Relaxed surfaces of W3SiCu2C (Fd-3m)

Miller indices refer to the conventional cell with roughly a = 11.2 Å. A slab's termination, or an adsorbate's site, needn't be the most stable one. Unless it was free, the lattice is the bulk crystal's, which may come from another functional.

A (111) slab (8 C, 16 Cu, 8 Si and 24 W atoms), relaxed in r2SCAN with the first 21 atoms held:
56
Lattice="7.8478 0 0 -3.9239 6.7964 0 0 0 26.799" pbc="T T F"
W -1.962 3.923 11.003
W -3.469 6.534 11.003
W -0.455 6.534 11.003
Cu -0.69 1.867 12.458
Cu 4.614 1.867 12.458
Cu 1.962 6.461 12.458
W 1.962 1.658 12.605
W 0.455 4.268 12.605
W 3.469 4.268 12.605
Cu -1.962 5.664 13.021
Si 0 0 13.778
Si 3.924 0 13.778
Si -1.962 3.398 13.778
C 1.962 3.398 13.778
Cu 5.886 1.133 14.534
W 0.455 2.528 14.95
W 3.469 2.528 14.95
W 1.962 5.138 14.95
Cu 1.962 0.336 15.098
Cu -0.69 4.93 15.098
Cu 4.614 4.93 15.098
Si 0.081 2.313 7.596
Si 3.842 2.313 7.596
Si 1.962 5.57 7.596
C -1.962 5.664 7.573
Cu 1.962 3.398 8.085
W 1.962 0.656 8.475
W -0.413 4.769 8.475
W 4.337 4.769 8.475
Cu 4.631 0.408 8.658
Cu 7.14 0.408 8.658
Cu 5.886 2.581 8.658
W 0.448 2.524 10.189
W 3.476 2.524 10.189
W 1.962 5.146 10.189
C 1.962 1.116 10.526
C -0.015 4.539 10.526
C 3.939 4.539 10.526
Si 5.886 1.133 10.566
W 4.338 0.239 16.533
W 7.434 0.239 16.533
W 5.886 2.92 16.533
C -0.005 2.263 16.958
C 3.929 2.263 16.958
Si -1.962 5.664 17.038
C 1.962 5.669 16.958
W 1.962 1.676 17.445
W 0.47 4.259 17.445
W 3.454 4.259 17.445
W -0.672 1.877 18.851
W 4.596 1.877 18.851
Cu -1.962 4.197 18.907
Cu -3.232 6.397 18.907
Cu -0.692 6.397 18.907
W 1.962 6.44 18.851
Cu 1.962 3.398 19.386

A (111) slab (8 C, 16 Cu, 8 Si and 24 W atoms), relaxed in r2SCAN with the first 21 atoms held:
56
Lattice="7.8478 0 0 -3.9239 6.7964 0 0 0 26.1013" pbc="T T F"
Si 0 0 11.003
Si 3.924 0 11.003
Si -1.962 3.398 11.003
C 1.962 3.398 11.003
Cu 5.886 1.133 11.76
W 0.455 2.528 12.176
W 3.469 2.528 12.176
W 1.962 5.138 12.176
Cu 1.962 0.336 12.324
Cu -0.69 4.93 12.324
Cu 4.614 4.93 12.324
W 4.379 0.263 13.778
W 7.393 0.263 13.778
W 5.886 2.873 13.778
C 0 2.265 14.207
C 3.924 2.265 14.207
Si -1.962 5.664 14.207
C 1.962 5.664 14.207
W 1.962 1.658 14.637
W 0.455 4.268 14.637
W 3.469 4.268 14.637
C 1.962 0.981 7.536
C -0.131 4.607 7.536
C 4.055 4.607 7.536
W 0.581 2.601 7.598
W 3.343 2.601 7.598
W 1.962 4.993 7.598
Si 5.886 1.133 7.732
W -1.962 3.876 8.264
W -3.51 6.557 8.264
W -0.414 6.557 8.264
Cu -0.703 1.86 9.721
Cu 4.627 1.86 9.721
Cu 1.962 6.475 9.721
W 1.962 1.69 9.769
W 0.483 4.252 9.769
W 3.441 4.252 9.769
Cu -1.962 5.664 10.219
Cu -1.962 4.189 16.045
Cu -3.239 6.401 16.045
Cu -0.685 6.401 16.045
W -0.461 1.999 16.258
W 4.385 1.999 16.258
W 1.962 6.196 16.258
Cu 1.962 3.398 16.676
Si 1.962 1.115 17.459
C 5.886 1.133 17.461
Si -0.015 4.54 17.459
Si 3.939 4.54 17.459
Cu -1.962 5.664 18.174
W 4.359 0.251 18.423
W 7.413 0.251 18.423
W 5.886 2.896 18.423
Cu 0.675 2.655 18.758
Cu 3.249 2.655 18.758
Cu 1.962 4.884 18.758

A (211) slab (20 C, 40 Cu, 20 Si and 60 W atoms), relaxed in r2SCAN with the first 52 atoms held:
140
Lattice="7.8478 0 0 0 19.2232 0 0 0 26.0674" pbc="T T F"
W 4.379 9.182 11.031
W 7.393 9.182 11.031
W 4.379 13.988 11.031
W 7.393 13.988 11.031
Cu 1.962 7.728 11.104
Cu 4.614 1.32 11.167
Cu 7.158 1.32 11.167
W 1.962 1.172 11.376
W 1.962 15.59 11.376
C 1.962 3.204 11.901
Si 5.886 3.204 11.901
Cu 5.886 7.164 11.901
Si 1.962 12.815 11.901
C 5.886 12.815 11.901
Cu 5.886 18.467 11.901
W 1.962 5.235 12.426
W 1.962 10.041 12.426
Cu 4.614 5.088 12.635
Cu 7.158 5.088 12.635
Cu 1.962 17.903 12.698
W 4.379 11.643 12.771
W 7.393 11.643 12.771
W 4.379 16.449 12.771
W 7.393 16.449 12.771
Si 0 0 13.034
Si 3.924 0 13.034
C 0 9.612 13.034
C 3.924 9.612 13.034
W 0.455 2.774 13.296
W 3.469 2.774 13.296
W 0.455 7.58 13.296
W 3.469 7.58 13.296
Cu 5.886 1.32 13.369
Cu 0.69 14.136 13.432
Cu 3.234 14.136 13.432
W 5.886 9.182 13.641
W 5.886 13.988 13.641
Cu 1.962 0.756 14.166
C 1.962 6.408 14.166
Si 5.886 6.408 14.166
Cu 1.962 12.059 14.166
Si 1.962 16.019 14.166
C 5.886 16.019 14.166
W 5.886 3.633 14.692
W 5.886 18.051 14.692
Cu 0.69 17.903 14.901
Cu 3.234 17.903 14.901
W 0.455 5.235 15.037
W 3.469 5.235 15.037
W 0.455 10.041 15.037
W 3.469 10.041 15.037
Cu 5.886 11.495 14.964
Si 1.962 5.995 7.434
Cu 5.886 12.044 7.456
C 5.886 6.145 7.57
Cu 4.595 17.914 8.126
Cu 7.177 17.914 8.126
W 1.962 3.512 8.194
Cu 1.962 11.483 8.208
W 1.962 17.785 8.154
C 4.036 3.147 8.26
C 7.736 3.147 8.26
W 4.301 5.23 8.29
W 7.471 5.23 8.29
W 4.366 10.143 8.423
W 7.406 10.143 8.423
Si 3.985 12.9 8.525
Si 7.787 12.9 8.525
Cu 0.695 7.726 8.749
Cu 3.229 7.726 8.749
Cu 5.886 14.298 8.716
W 0.531 1.241 8.832
W 3.393 1.241 8.832
W 0.58 15.677 8.849
W 3.343 15.677 8.849
W 5.886 7.556 9.065
W 5.886 2.753 9.161
Si 5.886 0.085 9.497
Si 1.962 9.594 9.622
C 5.886 9.576 9.618
Cu 1.962 13.573 9.579
C 1.962 19.179 9.643
Cu 1.962 5.667 9.757
W 5.886 16.481 10.148
W 5.886 11.619 10.177
Cu 5.886 5.059 10.434
Cu 0.69 11.526 10.419
Cu 3.234 11.526 10.419
W 0.475 3.587 10.477
W 3.449 3.587 10.477
W 0.415 18.081 10.536
W 3.509 18.081 10.536
Si 3.953 6.446 10.718
Si 7.819 6.446 10.718
C 0.006 16.029 10.772
C 3.918 16.029 10.772
C 3.95 3.218 15.331
C 7.821 3.218 15.331
Si 3.963 12.812 15.289
Si 7.809 12.812 15.289
Cu 1.962 14.183 15.52
W 4.37 1.169 15.576
W 7.401 1.169 15.576
Cu 4.619 7.712 15.636
Cu 7.153 7.712 15.636
W 4.41 15.595 15.626
W 7.362 15.595 15.626
W 1.962 2.789 15.821
W 1.962 7.64 15.894
C 5.886 19.175 16.397
Cu 5.886 5.613 16.49
C 1.962 9.697 16.502
Si 5.886 9.666 16.482
Cu 5.886 13.501 16.607
Si 1.962 19.042 16.592
W 1.962 11.786 16.836
W 1.962 16.386 16.976
Cu 1.962 5.115 17.33
Cu 4.55 11.527 17.286
Cu 7.222 11.527 17.286
W 4.425 17.971 17.262
W 7.346 17.971 17.262
W 4.279 3.593 17.373
W 7.493 3.593 17.373
Si 0.029 6.423 17.535
Si 3.894 6.423 17.535
W 0.403 9.115 17.636
W 3.521 9.115 17.636
W 0.601 14.017 17.63
W 3.323 14.017 17.63
Cu 5.886 7.759 17.842
W 5.886 15.767 17.841
C 0.111 16.037 17.848
C 3.813 16.037 17.848
W 5.886 1.317 17.891
Cu 0.686 1.188 17.968
Cu 3.238 1.188 17.968
Si 1.962 3.097 18.433
C 5.886 3.287 18.494
Cu 1.962 7.316 18.631

A (311) slab (16 C, 32 Cu, 16 Si and 48 W atoms), relaxed in r2SCAN with the first 54 atoms held:
112
Lattice="7.8478 0 0 -3.9239 13.0142 0 0 0 29.1091" pbc="T T F"
Cu 1.962 5.74 11.599
Si 1.962 0.592 11.7
C 5.886 0.592 11.7
Si 0 7.099 11.7
Si 3.924 7.099 11.7
Cu -1.962 8.457 11.801
W -0.455 4.321 11.924
W 4.379 4.321 11.924
Cu 1.962 8.041 12.684
W -1.962 10.965 12.7
W 0.455 12.603 12.761
W 3.469 12.603 12.761
Cu 0.69 2.158 12.978
Cu 3.234 2.158 12.978
W 5.886 2.049 13.21
Si 1.962 4.141 13.373
C 5.886 4.141 13.373
C 0 10.648 13.373
C 3.924 10.648 13.373
W 5.886 6.233 13.537
Cu 0.69 6.124 13.768
Cu 3.234 6.124 13.768
W -0.455 8.693 13.986
W 4.379 8.693 13.986
W 1.962 10.331 14.046
Cu 1.962 0.241 14.063
W -0.455 3.961 14.822
W 4.379 3.961 14.822
Cu 1.962 12.839 14.946
Si 0 1.183 15.046
Si 3.924 1.183 15.046
C -1.962 7.69 15.046
Si 1.962 7.69 15.046
Cu 1.962 2.541 15.147
W -0.455 11.42 15.271
W 4.379 11.42 15.271
Cu 5.886 2.125 16.03
W 1.962 5.05 16.047
W -0.455 6.687 16.107
W 4.379 6.687 16.107
Cu 0.69 9.257 16.325
Cu 3.234 9.257 16.325
W -1.962 9.148 16.556
C 0 4.732 16.72
C 3.924 4.732 16.72
C -1.962 11.24 16.72
Si 1.962 11.24 16.72
W 1.962 0.317 16.883
Cu 4.614 0.208 17.115
Cu 7.158 0.208 17.115
W 0.455 2.778 17.332
W 3.469 2.778 17.332
W 5.886 4.415 17.393
Cu 1.962 7.34 17.409
Cu 1.962 12.054 7.435
Cu 5.886 1.484 8.317
W 0.584 2.673 8.303
W 3.34 2.673 8.303
Cu -1.962 11.642 8.295
Si 3.981 0.064 8.352
Si 7.79 0.064 8.352
Si 5.886 6.198 8.475
W 0.435 10.38 8.715
W 3.489 10.38 8.715
Cu 1.962 0.866 9.377
W 5.886 3.873 9.372
Cu -0.657 8.041 9.435
Cu 4.581 8.041 9.435
W 0.438 5.569 9.478
W 3.486 5.569 9.478
W 1.962 7.859 9.936
C 0.014 3.61 10.005
C 3.91 3.61 10.005
Si -1.962 10.023 10.008
C 1.962 9.98 9.968
W 1.962 12.119 10.204
Cu -3.239 12.06 10.474
Cu -0.685 12.06 10.474
W -0.454 1.616 10.637
W 4.378 1.616 10.637
W 1.962 3.245 10.688
Cu 5.886 6.185 10.803
W 0.452 9.864 11.438
W 3.472 9.864 11.438
W -0.499 11.089 18.216
W 4.423 11.089 18.216
Cu -1.962 6.951 18.257
C 1.962 1.775 18.378
Si -0.014 8.28 18.42
Si 3.938 8.28 18.42
Cu 1.962 9.667 18.409
Si 5.886 1.675 18.546
W 0.444 5.451 18.662
W 3.48 5.451 18.662
W 0.51 0.725 19.416
W 3.414 0.725 19.416
W 1.962 12.105 19.385
Cu -1.962 9.212 19.591
Cu -0.685 3.234 19.708
Cu 4.609 3.234 19.708
W 1.962 3.466 19.657
Si 5.886 5.216 19.905
W 1.962 7.385 20.075
C 1.962 5.395 20.264
C 0.105 11.941 20.31
C 3.819 11.941 20.31
Cu -0.715 7.237 20.437
Cu 4.639 7.237 20.437
W -1.962 11.663 20.387
W 0.55 9.907 20.511
W 3.374 9.907 20.511
C 1.962 8.877 21.483

A (110) slab (12 C, 24 Cu, 12 Si and 36 W atoms), relaxed in r2SCAN with the first 28 atoms held:
84
Lattice="7.8478 0 0 0 11.0985 0 0 0 25.2401" pbc="T T F"
Cu 1.962 5.061 11.294
Cu 5.886 6.037 11.294
W 4.379 1.387 11.529
W 7.393 1.387 11.529
W 0.455 9.711 11.529
W 3.469 9.711 11.529
Si 1.962 2.775 11.984
C 5.886 2.775 11.984
C 1.962 8.324 11.984
Si 5.886 8.324 11.984
W 4.379 4.162 12.439
W 7.393 4.162 12.439
W 0.455 6.937 12.439
W 3.469 6.937 12.439
Cu 1.962 0.488 12.675
Cu 5.886 10.61 12.675
Si 0 0 13.946
Si 3.924 0 13.946
W 5.886 2.031 13.946
Cu 0.69 2.286 13.946
Cu 3.234 2.286 13.946
W 1.962 4.805 13.946
C 0 5.549 13.946
C 3.924 5.549 13.946
W 5.886 6.293 13.946
Cu 4.614 8.812 13.946
Cu 7.158 8.812 13.946
W 1.962 9.068 13.946
Cu 1.962 0.459 7.416
Cu 5.886 10.64 7.416
C 5.886 2.656 7.646
C 1.962 8.442 7.646
W 4.443 4.13 7.86
W 7.328 4.13 7.86
W 0.519 6.969 7.86
W 3.404 6.969 7.86
Si 1.962 2.645 8.054
Si 5.886 8.453 8.054
W 4.447 1.435 8.581
W 7.324 1.435 8.581
Cu 1.962 4.939 8.566
Cu 5.886 6.159 8.566
W 0.524 9.664 8.581
W 3.4 9.664 8.581
W 5.886 3.522 9.95
W 1.962 7.576 9.95
C 0 0 10.036
C 3.924 0 10.036
W 1.962 0.742 10.008
Si 0 5.549 10.037
Si 3.924 5.549 10.037
W 5.886 10.357 10.008
Cu 0.711 3.252 10.067
Cu 3.213 3.252 10.067
Cu 4.635 7.846 10.067
Cu 7.136 7.846 10.067
Cu 1.962 0.476 15.198
Cu 5.886 10.623 15.198
W 4.391 4.173 15.465
W 7.381 4.173 15.465
W 0.467 6.925 15.465
W 3.457 6.925 15.465
C 5.886 2.772 15.91
C 1.962 8.327 15.91
Si 1.962 2.718 15.963
Si 5.886 8.381 15.963
W 4.423 1.378 16.418
W 7.349 1.378 16.418
W 0.499 9.721 16.418
W 3.425 9.721 16.418
Cu 1.962 4.976 16.587
Cu 5.886 6.123 16.587
W 5.886 3.753 17.691
W 1.962 7.346 17.691
W 1.962 0.613 17.753
Si 0 5.549 17.846
Si 3.924 5.549 17.846
W 5.886 10.485 17.753
Cu 0.658 3.209 17.901
Cu 3.266 3.209 17.901
Cu 4.582 7.89 17.901
Cu 7.19 7.89 17.901
C 0 0 17.987
C 3.924 0 17.987

A (331) slab (20 C, 40 Cu, 20 Si and 60 W atoms), relaxed in r2SCAN with the first 48 atoms held:
140
Lattice="7.8478 0 0 3.9239 17.104 0 0 0 27.7889" pbc="T T F"
W 9.81 10.626 11.802
W 4.379 17 11.849
W 7.393 17 11.849
Cu 4.614 10.377 11.861
Cu 7.158 10.377 11.861
W 5.886 7.926 12.439
Cu 1.962 1.984 12.533
Cu 9.81 13.37 12.462
C 3.924 7.202 12.61
C 7.848 7.202 12.61
C 5.886 15.754 12.61
Si 9.81 15.754 12.61
Cu 5.886 12.42 12.686
Cu 5.886 1.034 12.757
W 1.962 6.477 12.78
W 5.886 3.777 13.417
Cu 3.234 4.026 13.358
Cu 8.538 4.026 13.358
W 4.379 14.508 13.371
W 7.393 14.508 13.371
W 3.469 8.898 13.758
W 8.303 8.898 13.758
Si 3.924 1.8 13.883
Si 7.848 1.8 13.883
Si 5.886 10.352 13.883
C 9.81 10.352 13.883
W 3.469 11.807 14.007
W 8.303 11.807 14.007
W 5.886 16.928 14.349
W 4.379 6.197 14.395
W 7.393 6.197 14.395
Cu 8.538 16.679 14.407
Cu 11.081 16.679 14.407
Cu 1.962 2.567 15.009
W 9.81 14.227 14.985
Cu 5.886 8.285 15.079
Cu 5.886 1.617 15.232
Si 1.962 4.951 15.156
C 5.886 4.951 15.156
C 3.924 13.503 15.156
C 7.848 13.503 15.156
Cu 1.962 7.335 15.303
W 5.886 12.779 15.327
W 4.379 3.705 15.917
W 7.393 3.705 15.917
Cu 4.614 10.327 15.904
Cu 7.158 10.327 15.904
W 9.81 10.078 15.963
Cu 1.962 0.958 7.494
Cu 9.81 16.951 7.606
Cu 4.504 8.547 8.335
Cu 7.267 8.547 8.335
C 5.886 14.832 8.386
W 4.626 1.945 8.493
W 7.146 1.945 8.493
W 1.962 8.126 8.548
Si 9.81 14.969 8.762
Si 3.918 6.259 8.862
Si 7.854 6.259 8.862
W 4.41 13.47 8.909
W 7.362 13.47 8.909
W 4.482 16.28 9.008
W 7.29 16.28 9.008
Cu 3.231 4.032 9.206
Cu 8.541 4.032 9.206
W 5.886 4.246 9.28
W 3.456 10.757 9.401
W 8.315 10.757 9.401
Cu 9.81 12.837 9.809
W 1.962 1.632 9.868
Cu 5.886 7.024 9.853
C 9.81 9.477 10.014
C 3.935 0.914 10.099
C 7.837 0.914 10.099
Si 5.886 9.389 10.069
Cu 5.886 11.73 10.089
Cu 1.962 6.03 10.15
W 5.886 0.114 10.255
W 3.436 8.203 10.845
W 8.336 8.203 10.845
W 5.886 14.56 10.8
Cu 8.552 14.839 10.855
Cu 11.067 14.839 10.855
W 4.335 2.619 11.254
W 7.437 2.619 11.254
Si 1.962 4.012 11.288
C 5.886 4.044 11.308
Si 3.912 12.598 11.348
Si 7.86 12.598 11.348
W 4.364 5.504 11.465
W 7.408 5.504 11.465
W 4.371 15.209 16.31
W 7.401 15.209 16.31
Si 3.927 8.086 16.409
Si 7.845 8.086 16.409
C 5.886 16.655 16.473
Si 9.81 16.677 16.453
W 0.438 0.997 16.563
W 3.486 0.997 16.563
W 5.886 6.11 16.896
W 3.466 12.518 16.945
W 8.306 12.518 16.945
Cu 3.214 5.868 16.952
Cu 8.557 5.868 16.952
W 1.962 3.45 17.53
Cu 5.886 8.882 17.51
Cu 9.81 14.642 17.603
C 3.909 2.697 17.714
C 7.863 2.697 17.714
Cu 1.962 7.93 17.71
C 9.81 11.248 17.68
Si 5.886 11.283 17.713
W 5.886 1.969 17.838
Cu 5.886 13.657 17.886
W 5.886 16.368 18.54
Cu 8.546 16.584 18.547
Cu 11.074 16.584 18.547
W 3.402 10.021 18.562
W 8.37 10.021 18.562
W 4.45 4.445 18.755
W 7.322 4.445 18.755
Si 3.921 14.359 18.909
Si 7.85 14.359 18.909
W 4.417 7.297 19.007
W 7.354 7.297 19.007
Si 1.962 5.956 19.122
W 9.81 12.558 19.227
C 5.886 5.857 19.269
W 0.4 1.653 19.468
W 3.524 1.653 19.468
Cu 4.606 12.131 19.516
Cu 7.165 12.131 19.516
W 5.886 9.568 19.932
Cu 1.962 3.807 20.039
C 1.962 0.613 20.096
Si 5.886 0.752 20.167
W 1.962 8.444 20.162
Cu 5.886 2.971 20.345
C 3.988 8.895 20.347
C 7.784 8.895 20.347
